Relaxed structures: Ag2PtF6

In Ag2PtF6, one Ag atom in 8 was replaced by Co or Zn. All runs used one cell of 36 atoms, in which the atoms and the lattice relaxed.

Ag2PtF6 (R-3), relaxed in r2SCAN (VASP):
{"group": "R-3", "cell": {"a": 6.078, "c": 11.869}, "sites": [["Ag", "6c", 0, 0, 0.2871], ["F", "18f", 0.0393, 0.2925, 0.0859], ["Pt", "3a", 0, 0, 0]]}

Ag2PtF6 (R-3), relaxed in PBEsol (VASP):
{"group": "R-3", "cell": {"a": 6.054, "c": 12.088}, "sites": [["Ag", "6c", 0, 0, 0.2891], ["F", "18f", 0.0333, 0.2922, 0.0831], ["Pt", "3a", 0, 0, 0]]}

Ag2PtF6 (R-3), relaxed in WC (SIESTA):
{"group": "R-3", "cell": {"a": 6.056, "c": 12.113}, "sites": [["Ag", "6c", 0, 0, 0.2852], ["F", "18f", 0.0404, 0.2927, 0.0849], ["Pt", "3a", 0, 0, 0]]}

Zn substituting for Ag in Ag2PtF6 (R-3), 1 in 8, spin-polarized, relaxed in r2SCAN (VASP):
{"group": "R3", "cell": {"a": 11.854, "c": 12.488}, "sites": [["Ag", "3a", 0, 0, 0.703], ["Ag", "9b", 0.0019, 0.4995, 0.2713], ["Ag", "9b", 0.015, 0.5124, 0.7351], ["F", "9b", 0.0044, 0.7071, 0.2542], ["F", "9b", 0.0126, 0.1618, 0.2595], ["F", "9b", 0.0248, 0.8667, 0.4234], ["F", "9b", 0.0326, 0.1538, 0.9054], ["F", "9b", 0.0328, 0.3423, 0.4139], ["F", "9b", 0.1493, 0.6924, 0.4122], ["F", "9b", 0.1557, 0.1182, 0.0696], ["F", "9b", 0.1816, 0.4675, 0.2466], ["Pt", "3a", 0, 0, 0.9871], ["Pt", "9b", 0.0176, 0.5114, 0.0009], ["Zn", "3a", 0, 0, 0.3337]]}

Zn substituting for Ag in Ag2PtF6 (R-3), 1 in 8, spin-polarized, relaxed in PBEsol (VASP):
{"group": "R3", "cell": {"a": 11.836, "c": 12.658}, "sites": [["Ag", "3a", 0, 0, 0.6836], ["Ag", "9b", 0.0016, 0.4999, 0.2745], ["Ag", "9b", 0.0139, 0.5112, 0.7351], ["F", "9b", 0.0031, 0.7042, 0.2586], ["F", "9b", 0.0133, 0.1605, 0.2634], ["F", "9b", 0.0257, 0.8638, 0.4249], ["F", "9b", 0.0282, 0.1531, 0.91], ["F", "9b", 0.0305, 0.3424, 0.4088], ["F", "9b", 0.1548, 0.1218, 0.0699], ["F", "9b", 0.1559, 0.6929, 0.4064], ["F", "9b", 0.1767, 0.4639, 0.2437], ["Pt", "3a", 0, 0, 0.989], ["Pt", "9b", 0.0169, 0.5108, 0.0005], ["Zn", "3a", 0, 0, 0.3399]]}

Zn substituting for Ag in Ag2PtF6 (R-3), 1 in 8, spin-polarized, relaxed in WC (SIESTA):
{"group": "R3", "cell": {"a": 11.826, "c": 12.69}, "sites": [["Ag", "3a", 0, 0, 0.6989], ["Ag", "9b", 0.0015, 0.4997, 0.2704], ["Ag", "9b", 0.0145, 0.5109, 0.7344], ["F", "9b", 0.0041, 0.708, 0.2553], ["F", "9b", 0.0114, 0.1627, 0.2627], ["F", "9b", 0.0257, 0.8654, 0.4246], ["F", "9b", 0.0324, 0.1535, 0.9066], ["F", "9b", 0.0345, 0.3446, 0.4133], ["F", "9b", 0.1489, 0.6906, 0.4094], ["F", "9b", 0.1554, 0.1184, 0.0691], ["F", "9b", 0.1809, 0.4659, 0.2454], ["Pt", "3a", 0, 0, 0.9873], ["Pt", "9b", 0.017, 0.5112, 0.0012], ["Zn", "3a", 0, 0, 0.3365]]}
